Relaxed point defects in SiZnN2 (Pna21)

Each is one defect in a periodic cell, named by the atoms that it adds and removes. Nearby atoms may have rearranged, and its site needn't be the most stable one. Unless it was free, the lattice is the bulk crystal's, which may come from another functional.

Ge in place of one N atom (GeN31Si16Zn16, charge -1), loosely relaxed in r2SCAN+rVV10:
64
Lattice="-5.2244 -6.2409 5.0137 5.2244 -6.2409 5.0137 -5.2244 6.2409 5.0137" pbc="T T T"
N 0.562 -2.19 2.05
N -2.039 -0.934 2.026
Si -0.372 -0.812 2.523
N -2.832 -2.498 4.184
N -0.272 -0.624 4.253
N 2.031 -5.308 4.522
N -0.53 -4.031 4.539
N -3.179 -5.237 4.591
N -3.182 0.922 4.566
Zn -4.814 -2.378 4.687
Si -4.85 -5.447 5.026
Si 0.377 -5.429 5.035
Si -2.193 -3.867 5.04
Si 2.976 -3.918 4.998
Zn 0.453 -2.331 5.044
Zn -2.178 -0.8 5.045
Si -4.856 0.771 5.028
Zn -4.776 3.888 5.032
Si -2.254 2.32 5.057
N -4.926 -5.702 6.74
N 0.318 -5.627 6.747
N 2.8 -3.76 6.725
N -2.123 -3.765 6.775
N -4.986 0.707 6.764
N -2.367 2.498 6.773
Ge -4.792 -2.413 6.888
N 0.561 -8.403 7.013
N -2.075 -7.187 7.042
N 0.58 -2.162 7.06
N -1.936 -0.907 7.063
Si -3 -8.576 7.542
Si 2.245 -8.569 7.486
Si -0.401 -7.003 7.481
Zn 2.158 -5.491 7.547
Zn -3.056 -5.404 7.512
Si -0.301 -0.753 7.549
Zn -3.079 0.728 7.516
Zn -5.67 2.39 7.546
Zn -5.849 -4.183 7.644
Zn -0.313 -3.91 7.555
Si -2.76 -2.351 7.579
Si -5.763 -0.618 7.582
N -0.331 -6.803 9.194
N -2.894 -8.733 9.27
N -8.11 -2.525 9.263
N -2.78 -2.47 9.324
N -0.227 -0.634 9.276
N -5.604 -0.536 9.32
N -0.632 -10.401 9.443
N -3.168 -5.267 9.545
N -0.533 -4.066 9.561
N -5.821 -4.124 9.653
Zn -4.779 -2.335 9.855
Si -2.195 -3.904 10.049
Zn -2.132 -0.732 10.034
Zn -2.165 -7.01 10.054
Si -4.822 -5.476 10.056
Zn -7.459 -0.765 10.051
N -4.895 -5.607 11.776
N -2.311 -3.733 11.766
N -2.2 -7.069 12.1
Si -2.986 -8.565 12.544
Zn -5.692 -3.9 12.455
Zn -3.093 -5.368 12.597

Ge in place of one N atom (GeN31Si16Zn16, charge +1), loosely relaxed in r2SCAN+rVV10:
64
Lattice="-5.2244 -6.2409 5.0137 5.2244 -6.2409 5.0137 -5.2244 6.2409 5.0137" pbc="T T T"
N -2.079 -0.995 2.05
N 0.543 -2.271 2.061
Si -0.449 -0.993 2.663
N -2.921 -2.53 4.243
N -3.107 -5.308 4.405
N -0.338 -0.723 4.37
N -0.544 -4.094 4.542
N -3.184 0.937 4.526
N 2.069 -5.316 4.553
Si -4.812 -5.435 4.69
Si 0.397 -5.479 5.023
Si -2.216 -3.922 4.98
Si 3.018 -3.916 4.983
Zn -4.807 -2.369 5.008
Zn 0.458 -2.419 5.045
Zn -2.246 -0.796 5.032
Si -4.85 0.779 5.007
Si -2.263 2.322 5.044
Zn -4.795 3.905 5.025
N 2.957 -3.757 6.741
N -2.292 -3.743 6.726
N -4.938 0.644 6.736
N 0.292 -5.644 6.757
N -2.362 2.486 6.76
Ge -4.867 -5.344 6.871
N 0.55 -8.427 7.03
N -2.065 -7.205 7.034
N 0.585 -2.218 7.031
N -4.623 -2.073 7.015
N -7.251 -0.98 7.044
N -2.055 -0.964 7.027
Si -3.013 -8.614 7.544
Si 2.196 -8.621 7.532
Si -0.366 -7.05 7.522
Zn 2.196 -5.483 7.518
Zn -0.375 -3.896 7.523
Si -2.982 -2.339 7.514
Si -0.383 -0.828 7.451
Si -5.59 -0.734 7.519
Zn -3.048 0.754 7.528
Zn -5.682 2.289 7.536
Zn -2.61 -5.42 7.711
Zn -5.725 -3.516 7.752
N -0.299 -6.862 9.248
N -2.904 -2.52 9.244
N -0.29 -0.663 9.162
N -2.908 -8.754 9.269
N -8.126 -2.522 9.256
N -5.507 -0.623 9.255
N -0.58 -10.279 9.392
N -0.575 -4.075 9.537
N -3.158 -5.323 9.603
N -5.802 -4.068 9.656
Si -4.858 -5.504 10.026
Si -2.232 -3.894 10.047
Zn -4.759 -2.321 10.04
Zn -7.401 -0.786 9.999
Zn -2.131 -0.794 10.028
Zn -2.16 -7.069 10.052
N -4.92 -5.656 11.753
N -2.326 -3.744 11.763
Zn -3.014 -5.5 12.43
Zn -5.687 -3.905 12.405
Si -2.984 -8.599 12.537

Ge in place of one N atom (GeN31Si16Zn16, charge +3), loosely relaxed in r2SCAN+rVV10:
64
Lattice="-5.2244 -6.2409 5.0137 5.2244 -6.2409 5.0137 -5.2244 6.2409 5.0137" pbc="T T T"
N 0.584 -2.181 2.024
N -2.014 -0.922 2.024
Si -0.347 -0.821 2.527
N -2.818 -2.5 4.241
N -0.274 -0.605 4.247
N 2.089 -5.29 4.546
N -0.51 -4.065 4.504
N -3.156 -5.263 4.568
N -3.16 0.944 4.551
Si -4.803 -5.47 5.037
Si 0.423 -5.437 5.011
Si -2.155 -3.917 5.024
Si 2.982 -3.875 5.014
Zn 0.447 -2.333 5.028
Zn -2.146 -0.766 5.025
Si -4.832 0.788 5.014
Si -2.258 2.358 5.049
Zn -4.792 3.902 5.019
N 0.346 -5.631 6.734
N -4.889 -5.654 6.767
N -2.132 -3.84 6.761
N 2.913 -3.67 6.762
Ge -4.879 -2.381 6.805
N -4.938 0.609 6.751
N -2.345 2.49 6.773
N -2.043 -7.193 7.043
N -2.026 -0.962 7.048
N 0.584 -8.409 7.101
N 0.543 -2.179 7.05
Si -2.982 -8.578 7.538
Si 2.301 -8.563 7.502
Si -0.392 -6.985 7.49
Zn -3.011 -5.47 7.545
Zn 2.148 -5.506 7.539
Si -0.356 -0.767 7.536
Zn -3.049 0.747 7.537
Zn -5.634 2.388 7.519
Zn -0.305 -3.931 7.555
Si -2.692 -2.459 7.556
Si -5.914 -0.521 7.584
Zn -5.967 -4.349 7.693
N -0.311 -6.832 9.245
N -2.885 -8.722 9.269
N -8.123 -2.488 9.273
N -2.862 -2.505 9.27
N -5.54 -0.59 9.261
N -0.266 -0.596 9.264
Zn 0.448 -8.634 9.413
N -0.547 -10.307 9.588
N -3.171 -5.278 9.555
N -0.541 -4.068 9.568
N -5.781 -4.045 9.597
Zn -2.204 -6.994 10.034
Si -4.819 -5.466 10.049
Si -2.207 -3.924 10.05
Zn -4.77 -2.323 10.013
Zn -2.14 -0.758 10.026
Zn -7.439 -0.772 10.066
N -4.972 -5.603 11.765
N -2.291 -3.729 11.768
N -2.277 -7.027 12.089
Zn -5.712 -3.92 12.466
Si -3.04 -8.516 12.575
Zn -3.172 -5.321 12.583

Ge in place of one N atom (GeN31Si16Zn16, atomic moments summing to 0.7 μB), loosely relaxed in r2SCAN+rVV10:
64
Lattice="-5.2244 -6.2409 5.0137 5.2244 -6.2409 5.0137 -5.2244 6.2409 5.0137" pbc="T T T"
N 0.567 -2.193 2.038
N -2.036 -0.937 2.027
Si -0.367 -0.818 2.515
N -2.85 -2.498 4.21
N -0.274 -0.614 4.242
N 2.025 -5.314 4.528
N -0.535 -4.037 4.538
N -3.181 -5.243 4.582
N -3.173 0.924 4.561
Si -4.849 -5.464 5.013
Si 0.372 -5.432 5.043
Si -2.193 -3.879 5.043
Si 2.965 -3.923 4.989
Zn 0.448 -2.329 5.034
Zn -2.165 -0.793 5.035
Si -4.847 0.764 5.031
Si -2.25 2.332 5.037
Zn -4.78 3.88 5.024
N -4.918 -5.692 6.736
N 2.811 -3.75 6.722
N 0.315 -5.629 6.759
N -2.134 -3.776 6.779
N -4.973 0.674 6.767
N -2.358 2.495 6.755
Ge -4.787 -2.385 6.866
N 0.565 -8.409 7.035
N 0.569 -2.165 7.048
N -2.067 -7.19 7.05
N -1.953 -0.912 7.055
Si -2.997 -8.582 7.534
Si 2.253 -8.572 7.497
Si -0.398 -7.007 7.497
Zn 2.147 -5.499 7.543
Zn -3.04 -5.424 7.516
Si -0.312 -0.755 7.533
Zn -3.07 0.736 7.521
Zn -5.66 2.382 7.542
Zn -5.904 -4.23 7.6
Zn -0.318 -3.912 7.558
Si -2.738 -2.361 7.588
Si -5.793 -0.603 7.61
N -0.315 -6.838 9.224
N -2.897 -8.739 9.263
N -8.116 -2.517 9.254
N -2.8 -2.485 9.321
N -5.606 -0.55 9.333
N -0.235 -0.642 9.264
N -0.639 -10.417 9.438
N -3.162 -5.274 9.543
Zn 0.384 -8.688 9.631
N -5.798 -4.084 9.589
N -0.535 -4.079 9.565
Zn -4.768 -2.315 9.932
Si -4.818 -5.466 10.035
Zn -2.135 -0.739 10.032
Zn -2.176 -7.014 10.051
Si -2.194 -3.914 10.055
Zn -7.468 -0.768 10.061
N -4.912 -5.604 11.754
N -2.307 -3.735 11.773
N -2.208 -7.067 12.1
Zn -5.7 -3.914 12.446
Si -3.003 -8.557 12.54
Zn -3.109 -5.366 12.588

Ge in place of one N atom (GeN31Si16Zn16, charge +2, atomic moments summing to 0.7 μB), relaxed in r2SCAN+rVV10:
64
Lattice="-5.2244 -6.2409 5.0137 5.2244 -6.2409 5.0137 -5.2244 6.2409 5.0137" pbc="T T T"
N 0.575 -2.179 2.024
N -2.024 -0.928 2.024
Si -0.358 -0.812 2.518
N -2.837 -2.5 4.231
N -0.275 -0.605 4.239
N 2.051 -5.305 4.542
N -0.525 -4.054 4.519
N -3.173 -5.255 4.571
N -3.162 0.931 4.556
Si -4.83 -5.469 5.013
Si 0.393 -5.435 5.034
Si -2.176 -3.903 5.032
Si 2.969 -3.9 4.993
Zn 0.443 -2.331 5.024
Zn -2.149 -0.781 5.027
Si -4.835 0.762 5.021
Si -2.257 2.348 5.04
Zn -4.79 3.888 5.017
N -4.906 -5.645 6.75
N 2.875 -3.701 6.74
N 0.33 -5.629 6.754
N -2.144 -3.817 6.771
Ge -4.806 -2.31 6.809
N -4.948 0.592 6.763
N -2.353 2.491 6.76
N -2.055 -7.192 7.049
N 0.546 -2.18 7.043
N 0.576 -8.411 7.071
N -1.996 -0.941 7.052
Si -2.99 -8.58 7.534
Si 2.28 -8.567 7.502
Si -0.395 -6.999 7.495
Zn -3.022 -5.458 7.537
Zn 2.142 -5.504 7.539
Si -0.338 -0.764 7.531
Zn -3.053 0.743 7.537
Zn -5.638 2.381 7.527
Zn -5.966 -4.297 7.649
Zn -0.318 -3.926 7.564
Si -2.702 -2.42 7.579
Si -5.901 -0.556 7.63
N -0.31 -6.85 9.24
N -2.895 -8.732 9.263
N -8.125 -2.504 9.26
N -2.835 -2.503 9.297
N -5.583 -0.572 9.315
N -0.254 -0.626 9.262
N -0.604 -10.374 9.495
Zn 0.411 -8.687 9.487
N -3.165 -5.278 9.553
N -0.534 -4.085 9.577
N -5.782 -4.05 9.574
Zn -2.194 -7.007 10.039
Si -4.818 -5.465 10.036
Zn -4.766 -2.312 9.993
Zn -2.139 -0.751 10.028
Si -2.198 -3.924 10.058
Zn -7.47 -0.772 10.071
N -4.955 -5.604 11.751
N -2.292 -3.733 11.776
N -2.264 -7.045 12.094
Zn -5.711 -3.922 12.453
Si -3.036 -8.535 12.558
Zn -3.158 -5.335 12.582
